Relaxed crystal structures

LaCrAsO6 (Cc), relaxed in r2SCAN+U:
{"group": "Cc", "cell": {"a": 4.934, "b": 8.68, "c": 10.39, "beta": 90.95}, "sites": [["La", "4a", 0, 0.0051, 0], ["Cr", "4a", -0.0001, 0.3365, 0.2502], ["As", "4a", 0.0105, 0.3353, 0.7498], ["O", "4a", 0.1297, 0.5077, 0.1487], ["O", "4a", 0.2077, 0.1864, 0.1506], ["O", "4a", 0.1993, 0.1959, 0.6475], ["O", "4a", 0.3332, 0.3036, 0.3493], ["O", "4a", 0.3121, 0.3167, 0.8511], ["O", "4a", 0.3987, 0.0005, 0.8517]]}

ScCrSbO6 (Cc), relaxed in r2SCAN+U:
{"group": "Cc", "cell": {"a": 5.028, "b": 8.785, "c": 9.089, "beta": 90.38}, "sites": [["Sc", "4a", 0, 0.0028, 0], ["Cr", "4a", 0.0017, 0.3347, 0.25], ["Sb", "4a", 0.0105, 0.3352, 0.75], ["O", "4a", 0.1588, 0.4972, 0.1317], ["O", "4a", 0.1749, 0.1739, 0.1376], ["O", "4a", 0.1973, 0.1741, 0.6333], ["O", "4a", 0.3321, 0.3269, 0.3633], ["O", "4a", 0.3389, 0.3251, 0.8685], ["O", "4a", 0.363, 0.01, 0.8653]]}

LaBiCrO6 (Cc), relaxed in r2SCAN+U:
{"group": "Cc", "cell": {"a": 5.267, "b": 9.265, "c": 10.344, "beta": 90.83}, "sites": [["La", "4a", 0, 0.0047, 0], ["Cr", "4a", -0.0006, 0.3366, 0.2503], ["Bi", "4a", 0.011, 0.3354, 0.7497], ["O", "4a", 0.1399, 0.4895, 0.1411], ["O", "4a", 0.1743, 0.1878, 0.1453], ["O", "4a", 0.224, 0.1809, 0.6413], ["O", "4a", 0.3147, 0.3207, 0.3541], ["O", "4a", 0.3435, 0.3116, 0.8591], ["O", "4a", 0.3886, 0.02, 0.8576]]}

LaCrPO6 (Cc), relaxed in r2SCAN+U:
{"group": "Cc", "cell": {"a": 4.797, "b": 8.47, "c": 10.298, "beta": 91.09}, "sites": [["La", "4a", 0, 0.005, 0], ["Cr", "4a", 0.001, 0.3368, 0.2502], ["P", "4a", 0.0109, 0.3354, 0.7497], ["O", "4a", 0.1279, 0.5161, 0.1533], ["O", "4a", 0.2216, 0.1819, 0.1552], ["O", "4a", 0.1862, 0.2018, 0.6514], ["O", "4a", 0.3463, 0.2978, 0.3449], ["O", "4a", 0.2992, 0.3204, 0.8462], ["O", "4a", 0.3999, -0.0089, 0.8476]]}

ScCrAsO6 (Cc), relaxed in r2SCAN+U:
{"group": "Cc", "cell": {"a": 4.841, "b": 8.473, "c": 9.079, "beta": 90.52}, "sites": [["Sc", "4a", 0, 0.0045, 0], ["Cr", "4a", 0.001, 0.3354, 0.2502], ["As", "4a", 0.012, 0.3356, 0.7499], ["O", "4a", 0.1534, 0.5079, 0.1361], ["O", "4a", 0.1974, 0.1722, 0.1413], ["O", "4a", 0.1878, 0.1832, 0.6366], ["O", "4a", 0.3467, 0.3168, 0.3596], ["O", "4a", 0.3211, 0.3277, 0.864], ["O", "4a", 0.3729, 0.0004, 0.8621]]}
